Relaxed structures from a DFT study of these cases:
- bis(ethylcyclopentadienyl)ruthenium adsorbed on a full inhibitor layer of acetylacetone (enol) (bound by Hacac + OH* → C5H7O2* + H2O; 3.0 per nm²), less one molecule per cell, on hydroxylated monoclinic ZrO2(-111), with 4.5 bridging OH per nm²
- the reaction O-H* + Ru(EtCp)2 → O-Ru(EtCp)* + EtCpH (Ru(EtCp)2 = bis(ethylcyclopentadienyl)ruthenium) at a full inhibitor layer of acetylacetone (enol) (bound by Hacac + OH* → C5H7O2* + H2O; 3.0 per nm²), less one molecule per cell, on hydroxylated monoclinic ZrO2(-111), with 4.5 bridging OH per nm²
- the reaction [C5H7O2]* + Ru(EtCp)2 → EtCp* + [C5H7O2]Ru(EtCp)* (Ru(EtCp)2 = bis(ethylcyclopentadienyl)ruthenium) at a full inhibitor layer of acetylacetone (enol) (bound by Hacac + OH* → C5H7O2* + H2O; 3.0 per nm²) on hydroxylated monoclinic ZrO2(-111), with 4.5 bridging OH per nm²
- the reaction O-H* + Ru(EtCp)2 → O-Ru(EtCp)* + EtCpH (Ru(EtCp)2 = bis(ethylcyclopentadienyl)ruthenium) at a full inhibitor layer of acetylacetone (enol) (bound by Hacac + OH* → C5H7O2* + H2O; 3.0 per nm²) on hydroxylated monoclinic ZrO2(-111), with 4.5 bridging OH per nm²
- bis(ethylcyclopentadienyl)ruthenium adsorbed on a full inhibitor layer of acetylacetone (enol) (bound by Hacac + OH* → C5H7O2* + H2O; 3.0 per nm²) on hydroxylated monoclinic ZrO2(-111), with 4.5 bridging OH per nm²

They can include metastable forms and reference structures, such as a clean host or a free molecule. Learned potentials proposed many of the starting structures, and made any amorphous part.

A slab (C29H48O81RuZr36), relaxed in r2SCAN+rVV10 with the first 45 atoms held:
195
Lattice="11.9703 0 0 -4.9808 11.1149 0 0 0 32.5" pbc="T T F"
H 0.136 2.003 6.001
H 6.455 5.707 6.001
H 0.808 9.414 6
H 7.439 2.711 6.131
H 1.79 6.416 6.131
H -3.862 10.115 6.135
O -0.314 2.757 6.399
O 6.005 6.461 6.4
O 0.357 10.167 6.4
O 7.946 3.331 6.665
O 2.297 7.037 6.664
O -3.355 10.739 6.665
O 10.665 0.424 7.316
O 5.014 4.129 7.315
O -0.636 7.834 7.316
O 4.149 0.677 7.63
O 8.146 0.699 7.563
Zr 9.684 2.355 7.648
O -1.501 4.382 7.631
O 2.496 4.404 7.561
Zr 4.033 6.059 7.648
O -3.155 8.109 7.562
O 4.819 8.087 7.63
Zr -1.617 9.764 7.648
Zr 3.741 2.632 8.046
Zr -1.91 6.337 8.046
Zr 4.411 10.042 8.046
Zr 6.226 0.108 8.101
Zr 0.575 3.813 8.1
Zr 6.894 7.518 8.101
O 1.751 2.014 8.175
O 8.07 5.719 8.178
O 2.42 9.424 8.178
Zr 0.501 0.4 8.405
Zr 6.821 4.106 8.405
Zr 1.17 7.811 8.405
O 5.89 2.14 8.743
O 0.24 5.845 8.743
O 6.559 9.55 8.743
O -0.659 2.231 9.026
O 5.661 5.936 9.027
O 0.01 9.641 9.027
O 8.57 3.07 9.241
O 2.919 6.775 9.241
O -2.731 10.48 9.241
O 3.806 3.016 9.981
O -1.854 6.709 9.979
O 4.47 10.428 9.981
O 6.68 0.192 10.317
O 1.027 3.894 10.308
O 7.346 7.596 10.316
O 0.244 0.314 10.543
O 6.565 4.023 10.543
O 0.911 7.726 10.546
Zr -0.092 5.736 10.841
Zr 6.221 9.446 10.843
Zr 5.564 2.037 10.851
O 4.252 0.468 11.037
O -1.406 4.166 11.045
O 4.918 7.873 11.035
Zr -0.271 2.332 11.169
Zr 6.044 6.042 11.184
Zr 0.391 9.749 11.195
Zr 8.621 3.545 11.273
Zr 2.973 7.261 11.263
Zr -2.669 10.965 11.257
O 9.745 1.728 11.428
O 4.096 5.444 11.426
O -1.564 9.137 11.42
Zr 8.422 0.164 11.566
Zr 2.783 3.865 11.558
Zr -2.876 7.559 11.558
O 1.817 1.867 11.852
O 8.105 5.555 11.893
O 2.469 9.277 11.867
O 7.298 2 12.1
O 1.658 5.697 12.076
O -3.999 9.407 12.087
O 4.566 2.949 12.432
O -1.123 6.609 12.412
O 5.192 10.301 12.424
O -0.193 2.806 13.175
O 6.11 6.521 13.221
O 0.443 10.204 13.211
O 8.949 3.616 13.504
O 3.336 7.344 13.484
O -2.3 11.055 13.457
O 2.46 3.761 13.65
O -3.206 7.472 13.643
O 8.108 0.068 13.664
Zr 1.551 1.754 13.994
Zr 7.84 5.467 14.047
Zr 2.195 9.172 14.005
O 0.227 0.189 14.125
O 0.907 7.568 14.166
Zr -3.574 9.472 14.241
Zr 7.718 2.035 14.347
Zr 2.082 5.759 14.268
Zr 4.571 3.298 14.386
O 6.589 3.857 14.405
Zr -1.087 7.012 14.354
Zr 5.241 10.727 14.361
O 5.752 1.463 14.663
O 0.137 5.183 14.686
Zr -1.244 3.607 14.772
Zr 5.047 7.303 14.848
O 6.487 8.94 14.794
O 9.798 1.567 14.921
O 4.116 5.281 14.923
O -1.556 8.95 14.912
Zr -0.639 11.002 14.874
O 3.306 1.807 15.123
O -2.335 5.488 15.068
O 3.98 9.199 15.094
O 1.11 9.921 15.648
O 0.511 2.552 15.686
O 6.805 6.324 15.705
O -3.022 10.604 16.08
H 1.029 3.067 16.31
O 2.21 6.444 16.285
O 7.893 2.356 16.503
H 6.821 6.023 16.622
H 1.327 9.95 16.58
H 11.528 0.652 16.817
H -0.192 7.942 16.798
O -1.588 3.765 16.905
O 4.653 7.5 17.024
O 4.423 0.144 17.104
H -0.188 6.181 17.127
H 6.63 10.003 17.058
C 1.721 7.143 17.224
H 3.122 10.759 17.245
C -3.484 11.045 17.182
H -2.651 5.939 17.329
C 0.237 7.143 17.423
H 7.55 7.965 17.428
C 7.013 10.965 17.407
C 8.348 1.719 17.505
H 6.603 0.499 17.643
H 6.535 3.791 17.841
C 7.667 0.437 17.869
C 3.941 8.001 17.942
C 10.401 3.072 17.961
C 3.72 0.542 18.08
C 2.542 7.9 18.06
C 2.321 0.489 18.157
C -2.905 6.517 18.207
C 9.449 2.101 18.281
C 8.128 7.594 18.262
H -0.051 7.373 18.448
H 11.732 0.005 18.453
H 0.42 2.626 18.533
H 4.725 5.673 18.483
H 5.114 9.643 18.614
C 6.375 4.214 18.823
H -0.044 4.299 18.822
H 7.829 0.163 18.912
C -0.396 3.269 18.882
H 2.075 8.41 18.892
H 5.085 1.932 18.95
C 4.668 8.737 19.028
H 1.858 0.823 19.075
H 9.627 1.524 19.18
C 5.423 5.219 19.168
C 4.473 1.084 19.265
H 5.485 8.102 19.383
C -2.384 6.335 19.527
H 5.156 0.319 19.641
Ru 7.457 5.958 19.564
C 8.078 8.068 19.606
H -1.649 5.601 19.824
H -0.62 3.003 19.915
H 4.016 9.009 19.857
C 7.089 3.863 20.011
H 7.474 8.887 19.963
H 3.814 1.404 20.069
H 7.884 3.138 20.067
C -2.989 7.295 20.401
C 5.563 5.498 20.562
C 6.592 4.654 21.096
H 4.977 6.207 21.129
C -2.669 7.511 21.847
H -1.71 8.04 21.923
H 9.12 4.289 22.102
H -3.802 9.324 22.219
H -2.516 6.542 22.331
H 8.267 2.782 22.435
C 7.013 4.552 22.529
H 7.254 7.838 22.473
C 8.236 8.302 22.596
C 8.343 3.833 22.72
H 7.066 5.556 22.962
H 6.234 4.022 23.092
H -3.508 8.357 23.661
H 8.665 3.871 23.762

A slab (C29H48O81RuZr36), relaxed in r2SCAN+rVV10 with the first 45 atoms held:
195
Lattice="11.9703 0 0 -4.9808 11.1149 0 0 0 32.5" pbc="T T F"
H 0.136 2.003 6.001
H 6.455 5.707 6.001
H 0.808 9.414 6
H 7.439 2.711 6.131
H 1.79 6.416 6.131
H -3.862 10.115 6.135
O -0.314 2.757 6.399
O 6.005 6.461 6.4
O 0.357 10.167 6.4
O 7.946 3.331 6.665
O 2.297 7.037 6.664
O -3.355 10.739 6.665
O 10.665 0.424 7.316
O 5.014 4.129 7.315
O -0.636 7.834 7.316
O 4.149 0.677 7.63
O 8.146 0.699 7.563
Zr 9.684 2.355 7.648
O -1.501 4.382 7.631
O 2.496 4.404 7.561
Zr 4.033 6.059 7.648
O -3.155 8.109 7.562
O 4.819 8.087 7.63
Zr -1.617 9.764 7.648
Zr 3.741 2.632 8.046
Zr -1.91 6.337 8.046
Zr 4.411 10.042 8.046
Zr 6.226 0.108 8.101
Zr 0.575 3.813 8.1
Zr 6.894 7.518 8.101
O 1.751 2.014 8.175
O 8.07 5.719 8.178
O 2.42 9.424 8.178
Zr 0.501 0.4 8.405
Zr 6.821 4.106 8.405
Zr 1.17 7.811 8.405
O 5.89 2.14 8.743
O 0.24 5.845 8.743
O 6.559 9.55 8.743
O -0.659 2.231 9.026
O 5.661 5.936 9.027
O 0.01 9.641 9.027
O 8.57 3.07 9.241
O 2.919 6.775 9.241
O -2.731 10.48 9.241
O 3.807 3.011 9.98
O -1.85 6.717 9.978
O 4.47 10.433 9.979
O 6.679 0.193 10.314
O 1.027 3.896 10.308
O 7.346 7.595 10.318
O 0.242 0.315 10.542
O 6.565 4.022 10.546
O 0.912 7.726 10.546
Zr 5.566 2.034 10.848
Zr -0.097 5.738 10.84
Zr 6.223 9.448 10.844
O 4.249 0.465 11.038
O -1.409 4.165 11.028
O 4.921 7.874 11.03
Zr -0.275 2.335 11.169
Zr 6.041 6.043 11.196
Zr 0.394 9.746 11.189
Zr 8.621 3.549 11.274
Zr 2.978 7.269 11.259
Zr -2.672 10.96 11.259
O 9.748 1.733 11.437
O 4.091 5.442 11.422
O -1.558 9.135 11.43
Zr 8.422 0.165 11.566
Zr 2.784 3.862 11.55
Zr -2.878 7.56 11.558
O 1.808 1.863 11.852
O 8.107 5.559 11.892
O 2.472 9.285 11.863
O 7.301 1.998 12.101
O 1.659 5.697 12.074
O -4.001 9.408 12.083
O 4.559 2.934 12.427
O -1.135 6.583 12.417
O 5.188 10.306 12.422
O -0.19 2.847 13.181
O 6.094 6.498 13.234
O 0.458 10.223 13.204
O 8.963 3.624 13.507
O 3.357 7.358 13.456
O -2.311 11.048 13.469
O 2.459 3.764 13.639
O -3.201 7.48 13.644
O 8.11 0.069 13.67
Zr 1.547 1.763 13.988
Zr 7.846 5.473 14.044
Zr 2.209 9.169 14.006
O 0.223 0.197 14.128
O 0.893 7.586 14.068
Zr 2.086 5.773 14.225
Zr 7.725 2.047 14.34
Zr -3.594 9.47 14.259
Zr 4.572 3.296 14.378
O 6.585 3.857 14.351
Zr -1.081 7.035 14.352
Zr 5.235 10.725 14.363
O 5.757 1.468 14.681
O 6.454 8.932 14.741
Zr -1.237 3.62 14.794
O 0.192 5.226 14.794
Zr -0.618 11.003 14.835
O 9.788 1.583 14.932
O 4.1 5.259 14.924
Zr 5.019 7.297 14.881
O -1.552 8.962 14.923
O 3.297 1.794 15.112
O -2.313 5.499 15.063
O 3.979 9.207 15.12
O 0.499 2.546 15.68
O 6.815 6.318 15.684
O 1.11 9.914 15.655
O 2.54 6.874 16.079
O -3.217 10.436 16.179
H 1.007 2.969 16.376
O 7.852 2.408 16.493
H 7.051 6.439 16.607
H 1.398 10.061 16.556
H 11.344 0.652 16.726
H 0.091 7.988 16.718
O -1.614 3.77 16.917
O 4.244 0.106 17.068
H 0.227 6.244 17.069
O 5.004 7.568 17.112
C 2.051 7.344 17.158
H 6.422 10.03 17.173
C -3.682 11.064 17.179
C 0.572 7.239 17.365
H 3.081 10.853 17.377
C 6.81 11.026 17.405
H 6.508 0.568 17.624
C 8.235 1.83 17.552
H -2.068 6.26 17.825
C 7.556 0.545 17.925
C 3.538 0.716 17.928
C 2.139 0.671 18.033
C 10.278 3.184 18.034
C 2.868 7.937 18.116
C 4.275 7.977 18.057
H 11.509 0.204 18.416
H 4.883 2.294 18.423
C 9.279 2.269 18.381
H 0.262 7.444 18.388
H -2.142 8.902 18.42
H 0.363 3.393 18.566
C -2.611 6.722 18.638
H 1.682 1.195 18.861
C 4.294 1.533 18.944
H 7.643 0.32 18.989
C -0.618 3.515 19.031
C -2.661 8.115 18.951
H 2.405 8.312 19.018
H 6.06 8.49 19.115
H 9.391 1.76 19.33
H -0.722 4.569 19.311
C 4.985 8.535 19.264
H 4.676 9.57 19.44
H 5.003 0.892 19.471
H 8.345 4.964 19.578
C 8.523 6.03 19.564
H 3.638 2.017 19.665
H 0.649 9.286 19.83
H -0.676 2.904 19.932
C -3.531 8.296 20.078
H 7.399 10.148 20.057
H 0.988 6.438 20.245
H 4.721 7.964 20.158
C 7.952 6.996 20.448
Ru -1.863 7.065 20.688
C -3.886 9.604 20.718
H -2.984 10.221 20.775
C 0.524 9.325 20.917
C 0.273 6.706 21.01
H -0.191 10.131 21.11
H 2.268 10.593 21.235
H 7.27 6.784 21.257
C -0.063 8.042 21.414
H 2.593 8.862 21.392
C 1.859 9.645 21.592
H -0.437 4.714 21.753
C -0.475 5.79 21.813
H 6.478 8.962 22.028
C 7.444 9.467 22.092
C -1.009 7.931 22.483
H 7.275 10.446 22.543
C -1.271 6.548 22.723
H 1.737 9.715 22.674
H -3.891 8.884 22.762
H -1.449 8.766 23.009
H -1.945 6.147 23.464

A slab (C29H48O81RuZr36), relaxed in r2SCAN+rVV10 with the first 45 atoms held:
195
Lattice="11.9703 0 0 -4.9808 11.1149 0 0 0 32.5" pbc="T T F"
H 0.136 2.003 6.001
H 6.455 5.707 6.001
H 0.808 9.414 6
H 7.439 2.711 6.131
H 1.79 6.416 6.131
H -3.862 10.115 6.135
O -0.314 2.757 6.399
O 6.005 6.461 6.4
O 0.357 10.167 6.4
O 7.946 3.331 6.665
O 2.297 7.037 6.664
O -3.355 10.739 6.665
O 10.665 0.424 7.316
O 5.014 4.129 7.315
O -0.636 7.834 7.316
O 4.149 0.677 7.63
O 8.146 0.699 7.563
Zr 9.684 2.355 7.648
O -1.501 4.382 7.631
O 2.496 4.404 7.561
Zr 4.033 6.059 7.648
O -3.155 8.109 7.562
O 4.819 8.087 7.63
Zr -1.617 9.764 7.648
Zr 3.741 2.632 8.046
Zr -1.91 6.337 8.046
Zr 4.411 10.042 8.046
Zr 6.226 0.108 8.101
Zr 0.575 3.813 8.1
Zr 6.894 7.518 8.101
O 1.751 2.014 8.175
O 8.07 5.719 8.178
O 2.42 9.424 8.178
Zr 0.501 0.4 8.405
Zr 6.821 4.106 8.405
Zr 1.17 7.811 8.405
O 5.89 2.14 8.743
O 0.24 5.845 8.743
O 6.559 9.55 8.743
O -0.659 2.231 9.026
O 5.661 5.936 9.027
O 0.01 9.641 9.027
O 8.57 3.07 9.241
O 2.919 6.775 9.241
O -2.731 10.48 9.241
O 3.805 3.016 9.982
O -1.854 6.708 9.979
O 4.47 10.427 9.981
O 6.679 0.192 10.317
O 1.027 3.894 10.308
O 7.346 7.596 10.316
O 0.244 0.313 10.543
O 6.565 4.022 10.543
O 0.912 7.725 10.546
Zr -0.092 5.735 10.841
Zr 6.221 9.446 10.843
Zr 5.564 2.036 10.851
O 4.252 0.468 11.038
O -1.405 4.166 11.046
O 4.918 7.872 11.036
Zr -0.271 2.331 11.168
Zr 6.044 6.042 11.182
Zr 0.39 9.748 11.195
Zr 8.621 3.545 11.273
Zr 2.973 7.26 11.263
Zr -2.669 10.966 11.257
O 9.745 1.727 11.428
O 4.096 5.444 11.426
O -1.565 9.138 11.418
Zr 8.421 0.164 11.566
Zr 2.782 3.865 11.559
Zr -2.876 7.559 11.557
O 1.816 1.867 11.852
O 8.105 5.554 11.891
O 2.469 9.275 11.869
O 7.298 2 12.1
O 1.658 5.697 12.077
O -3.999 9.407 12.087
O 4.566 2.949 12.432
O -1.121 6.613 12.411
O 5.191 10.3 12.424
O -0.194 2.804 13.175
O 6.111 6.52 13.22
O 0.442 10.199 13.212
O 8.947 3.614 13.503
O 3.334 7.343 13.487
O -2.3 11.055 13.457
O -3.207 7.471 13.641
O 8.107 0.067 13.664
O 2.459 3.76 13.651
Zr 1.55 1.753 13.996
Zr 7.838 5.466 14.045
Zr 2.194 9.172 14.006
O 0.227 0.189 14.124
O 0.909 7.567 14.18
Zr -3.574 9.471 14.24
Zr 7.717 2.033 14.347
Zr 2.081 5.757 14.271
Zr 4.57 3.297 14.387
O 6.589 3.855 14.407
Zr -1.087 7.011 14.353
Zr 5.24 10.727 14.362
O 5.749 1.461 14.66
O 0.133 5.18 14.679
Zr -1.245 3.607 14.77
Zr 5.048 7.302 14.846
O 6.488 8.94 14.796
O 9.797 1.566 14.921
O 4.115 5.281 14.922
O -1.558 8.949 14.913
Zr -0.64 11.002 14.876
O 3.305 1.807 15.125
O -2.337 5.488 15.065
O 3.98 9.199 15.095
O 1.111 9.923 15.649
O 0.51 2.553 15.687
O 6.804 6.322 15.704
O -3.022 10.609 16.079
H 1.028 3.066 16.312
O 2.194 6.411 16.303
O 7.888 2.341 16.503
H 6.819 6.02 16.62
H 1.328 9.959 16.581
H 11.533 0.668 16.821
H -0.189 7.949 16.785
O -1.6 3.764 16.902
O 4.638 7.483 17.015
H 6.622 10.016 17.038
O 4.423 0.138 17.11
H -0.214 6.19 17.132
H 9.236 5.979 17.246
C 1.71 7.125 17.231
C -3.485 11.043 17.183
H 3.112 10.753 17.263
C 0.224 7.149 17.421
H 7.47 7.999 17.45
C 7.01 10.971 17.402
C 8.341 1.715 17.512
H 6.596 0.497 17.662
C 7.661 0.434 17.885
H 6.598 3.709 17.913
C 3.932 7.988 17.936
C 10.392 3.072 17.959
C 3.72 0.517 18.094
C 9.011 6.538 18.144
C 2.534 7.883 18.063
C 2.321 0.472 18.166
C 9.438 2.107 18.289
C 8.079 7.615 18.255
H 4.761 5.603 18.407
H -0.066 7.395 18.441
H 6.747 11.112 18.449
H 0.4 2.587 18.54
H 5.088 9.653 18.577
H -0.015 4.28 18.784
H 7.824 0.165 18.929
C -0.396 3.263 18.872
C 6.406 4.172 18.87
H 2.071 8.404 18.891
H 5.093 1.873 19.011
C 4.665 8.743 19.005
H 1.857 0.795 19.088
C 5.438 5.186 19.134
H 9.618 1.534 19.19
C 4.471 1.022 19.296
C -2.384 6.332 19.435
H 5.497 8.124 19.352
Ru 7.454 5.96 19.554
C 8.083 8.063 19.609
H 5.143 0.24 19.658
H -1.638 5.594 19.689
H 4.022 9.01 19.843
H -0.625 3.031 19.912
H 7.505 8.881 20.015
H 3.807 1.325 20.103
C 7.086 3.886 20.095
H 7.88 3.167 20.212
C -2.953 7.274 20.351
C 5.534 5.535 20.516
H 4.924 6.265 21.029
C 6.551 4.729 21.122
H -0.535 8.23 21.271
H -1.741 9.511 21.37
C -2.53 7.525 21.76
C -1.414 8.572 21.822
H 9.046 4.441 22.23
H -2.188 6.594 22.219
H -3.39 7.867 22.344
H 8.187 2.954 22.629
C 6.928 4.721 22.571
C 8.252 4.021 22.85
H 6.965 5.752 22.934
H -1.113 8.773 22.852
H 6.132 4.227 23.144
H 8.539 4.126 23.897

A slab (C15H30O81Zr36), relaxed in r2SCAN+rVV10 with the first 45 atoms held:
162
Lattice="11.9703 0 0 -4.9808 11.1149 0 0 0 27.5" pbc="T T F"
H 0.136 2.003 6.001
H 6.455 5.707 6.001
H 0.808 9.414 6
H 7.439 2.711 6.131
H 1.79 6.416 6.131
H -3.862 10.115 6.135
O -0.314 2.757 6.399
O 6.005 6.461 6.4
O 0.357 10.167 6.4
O 7.946 3.331 6.665
O 2.297 7.037 6.664
O -3.355 10.739 6.665
O 10.665 0.424 7.316
O 5.014 4.129 7.315
O -0.636 7.834 7.316
O 4.149 0.677 7.63
O 8.146 0.699 7.563
Zr 9.684 2.355 7.648
O -1.501 4.382 7.631
O 2.496 4.404 7.561
Zr 4.033 6.059 7.648
O -3.155 8.109 7.562
O 4.819 8.087 7.63
Zr -1.617 9.764 7.647
Zr 3.741 2.632 8.046
Zr -1.91 6.337 8.046
Zr 4.411 10.042 8.046
Zr 6.226 0.108 8.101
Zr 0.575 3.813 8.1
Zr 6.894 7.518 8.101
O 1.751 2.014 8.175
O 8.07 5.719 8.178
O 2.42 9.424 8.178
Zr 0.501 0.4 8.405
Zr 6.821 4.106 8.405
Zr 1.17 7.811 8.405
O 5.89 2.14 8.743
O 0.24 5.845 8.743
O 6.559 9.55 8.743
O -0.659 2.231 9.026
O 5.661 5.936 9.027
O 0.01 9.641 9.027
O 8.57 3.07 9.241
O 2.919 6.775 9.241
O -2.731 10.48 9.241
O 3.805 3.012 9.981
O -1.85 6.715 9.978
O 4.47 10.434 9.98
O 6.679 0.193 10.314
O 1.027 3.897 10.307
O 7.346 7.597 10.315
O 0.242 0.316 10.542
O 6.564 4.02 10.544
O 0.912 7.725 10.545
Zr 5.565 2.034 10.849
Zr -0.095 5.736 10.841
Zr 6.221 9.448 10.844
O 4.25 0.467 11.039
O -1.409 4.164 11.029
O 4.919 7.874 11.027
Zr -0.274 2.335 11.167
Zr 6.042 6.042 11.187
Zr 0.393 9.746 11.191
Zr 8.622 3.545 11.271
Zr 2.976 7.268 11.259
Zr -2.67 10.964 11.256
O 9.749 1.729 11.436
O 4.092 5.444 11.422
O -1.56 9.136 11.426
Zr 8.422 0.163 11.567
Zr 2.784 3.865 11.553
Zr -2.876 7.561 11.555
O 1.81 1.867 11.852
O 8.108 5.556 11.884
O 2.471 9.283 11.865
O 7.301 1.995 12.102
O 1.66 5.697 12.079
O -3.999 9.409 12.082
O 4.563 2.945 12.427
O -1.13 6.586 12.415
O 5.187 10.302 12.424
O -0.189 2.849 13.178
O 6.1 6.507 13.224
O 0.452 10.212 13.206
O 8.955 3.616 13.501
O 3.354 7.358 13.464
O -2.308 11.052 13.461
O 2.46 3.766 13.645
O -3.201 7.477 13.636
O 8.111 0.063 13.674
Zr 1.546 1.762 13.99
Zr 7.852 5.465 14.032
Zr 2.205 9.169 14.01
O 0.221 0.201 14.121
O 0.896 7.582 14.082
Zr 2.086 5.774 14.24
Zr -3.588 9.47 14.244
Zr 7.721 2.039 14.345
Zr 4.572 3.296 14.377
O 6.59 3.854 14.384
Zr -1.08 7.029 14.352
Zr 5.236 10.726 14.364
O 5.75 1.461 14.659
O 6.464 8.94 14.748
Zr -1.239 3.615 14.788
O 0.19 5.22 14.799
Zr -0.629 11.002 14.845
O 9.793 1.583 14.928
O 4.107 5.267 14.928
Zr 5.031 7.299 14.864
O -1.556 8.956 14.917
O -2.311 5.488 15.044
O 3.299 1.802 15.109
O 3.983 9.199 15.125
O 0.498 2.544 15.691
O 6.839 6.34 15.664
O 1.103 9.903 15.66
O 2.478 6.82 16.131
O -3.134 10.518 16.13
H 1.02 3.023 16.339
O 7.836 2.321 16.51
H 1.414 10.114 16.541
H 6.926 6.21 16.609
H 11.397 0.627 16.827
O -1.65 3.756 16.906
H 0.068 7.994 16.867
O 4.324 0.166 17.07
H 0.167 6.238 17.148
O 4.98 7.498 17.1
H 6.532 9.982 17.128
C 2.027 7.291 17.222
C -3.596 11.061 17.181
H 3.114 10.777 17.4
C 6.902 10.965 17.436
C 0.55 7.211 17.471
C 8.253 1.759 17.565
H 6.544 0.481 17.704
C 7.602 0.466 17.965
C 3.61 0.713 17.964
C 10.267 3.168 18.021
C 2.214 0.637 18.07
C 4.28 7.908 18.067
C 2.876 7.872 18.165
C 9.299 2.225 18.377
H 11.628 0.042 18.477
H 0.294 7.391 18.515
H 5.015 2.208 18.554
H 0.354 3.275 18.558
H 1.751 1.099 18.932
H 7.729 0.247 19.026
C 4.357 1.475 19.029
C -0.616 3.511 19.005
H 2.435 8.247 19.08
H 6.102 8.372 19.101
H -0.629 4.587 19.19
H 9.431 1.726 19.328
C 5.029 8.467 19.255
H 4.779 9.523 19.389
H 4.998 0.786 19.586
H 3.69 1.98 19.726
H -0.716 2.979 19.951
H 4.74 7.948 20.172

A slab (C15H30O81Zr36), relaxed in r2SCAN+rVV10 with the first 45 atoms held:
162
Lattice="11.9703 0 0 -4.9808 11.1149 0 0 0 27.5" pbc="T T F"
H 0.136 2.003 6.001
H 6.455 5.707 6.001
H 0.808 9.414 6
H 7.439 2.711 6.131
H 1.79 6.416 6.131
H -3.862 10.115 6.135
O -0.314 2.757 6.399
O 6.005 6.461 6.4
O 0.357 10.167 6.4
O 7.946 3.331 6.665
O 2.297 7.037 6.664
O -3.355 10.739 6.665
O 10.665 0.424 7.316
O 5.014 4.129 7.315
O -0.636 7.834 7.316
O 4.149 0.677 7.63
O 8.146 0.699 7.563
Zr 9.684 2.355 7.648
O -1.501 4.382 7.631
O 2.496 4.404 7.561
Zr 4.033 6.059 7.648
O -3.155 8.109 7.562
O 4.819 8.087 7.63
Zr -1.617 9.764 7.647
Zr 3.741 2.632 8.046
Zr -1.91 6.337 8.046
Zr 4.411 10.042 8.046
Zr 6.226 0.108 8.101
Zr 0.575 3.813 8.1
Zr 6.894 7.518 8.101
O 1.751 2.014 8.175
O 8.07 5.719 8.178
O 2.42 9.424 8.178
Zr 0.501 0.4 8.405
Zr 6.821 4.106 8.405
Zr 1.17 7.811 8.405
O 5.89 2.14 8.743
O 0.24 5.845 8.743
O 6.559 9.55 8.743
O -0.659 2.231 9.026
O 5.661 5.936 9.027
O 0.01 9.641 9.027
O 8.57 3.07 9.241
O 2.919 6.775 9.241
O -2.731 10.48 9.241
O 3.805 3.012 9.981
O -1.85 6.715 9.978
O 4.47 10.434 9.98
O 6.679 0.193 10.314
O 1.027 3.897 10.307
O 7.346 7.597 10.315
O 0.243 0.316 10.542
O 6.564 4.02 10.544
O 0.912 7.725 10.545
Zr 5.565 2.034 10.849
Zr -0.095 5.736 10.84
Zr 6.221 9.448 10.844
O 4.25 0.467 11.039
O -1.408 4.164 11.029
O 4.919 7.874 11.027
Zr -0.274 2.335 11.167
Zr 6.042 6.042 11.187
Zr 0.393 9.746 11.191
Zr 8.622 3.545 11.271
Zr 2.976 7.268 11.259
Zr -2.67 10.964 11.256
O 9.748 1.729 11.436
O 4.092 5.444 11.421
O -1.56 9.136 11.426
Zr 8.422 0.163 11.567
Zr 2.784 3.865 11.553
Zr -2.876 7.561 11.555
O 1.81 1.867 11.852
O 8.108 5.556 11.885
O 2.471 9.283 11.865
O 7.301 1.995 12.102
O 1.66 5.697 12.079
O -3.999 9.409 12.082
O 4.563 2.945 12.427
O -1.13 6.586 12.415
O 5.187 10.302 12.424
O -0.189 2.849 13.178
O 6.1 6.507 13.224
O 0.452 10.212 13.206
O 8.955 3.616 13.501
O 3.354 7.358 13.464
O -2.308 11.052 13.461
O 2.46 3.767 13.645
O -3.201 7.477 13.636
O 8.111 0.063 13.674
Zr 1.546 1.762 13.99
Zr 7.852 5.465 14.032
Zr 2.205 9.169 14.01
O 0.221 0.2 14.121
O 0.896 7.582 14.082
Zr 2.086 5.774 14.241
Zr -3.588 9.47 14.245
Zr 7.721 2.039 14.345
Zr 4.572 3.296 14.378
O 6.591 3.854 14.386
Zr -1.081 7.029 14.352
Zr 5.236 10.725 14.364
O 5.75 1.461 14.658
O 6.463 8.94 14.747
Zr -1.239 3.615 14.788
O 0.189 5.22 14.798
Zr -0.629 11.002 14.845
O 9.793 1.582 14.928
O 4.107 5.267 14.929
Zr 5.031 7.299 14.863
O -1.556 8.956 14.917
O -2.311 5.488 15.044
O 3.299 1.802 15.109
O 3.982 9.199 15.125
O 0.497 2.544 15.691
O 6.84 6.341 15.665
O 1.103 9.903 15.661
O 2.473 6.815 16.133
O -3.135 10.516 16.132
H 1.02 3.019 16.342
O 7.836 2.318 16.51
H 1.414 10.115 16.541
H 6.923 6.204 16.609
H 11.395 0.626 16.826
O -1.651 3.756 16.906
H 0.065 7.993 16.87
O 4.323 0.166 17.07
O 4.975 7.495 17.099
H 6.531 9.982 17.13
H 0.161 6.237 17.15
C 2.023 7.288 17.224
C -3.598 11.061 17.181
H 3.114 10.774 17.405
C 6.9 10.965 17.436
C 0.545 7.209 17.473
C 8.253 1.757 17.566
H 6.543 0.479 17.707
C 7.602 0.465 17.968
C 3.608 0.717 17.961
C 10.265 3.169 18.021
C 2.212 0.64 18.068
C 4.277 7.906 18.067
C 2.873 7.868 18.166
C 9.3 2.223 18.377
H 11.627 0.045 18.477
H 5.016 2.211 18.546
H 0.29 7.389 18.517
H 0.352 3.319 18.554
H 1.748 1.106 18.927
H 7.728 0.248 19.029
C 4.355 1.483 19.024
C -0.622 3.518 19.008
H 2.432 8.244 19.081
H 6.1 8.362 19.102
H -0.664 4.59 19.217
H 9.433 1.725 19.328
C 5.028 8.467 19.252
H 4.786 9.527 19.376
H 4.993 0.795 19.586
H 3.688 1.994 19.716
H -0.705 2.965 19.943
H 4.731 7.959 20.173
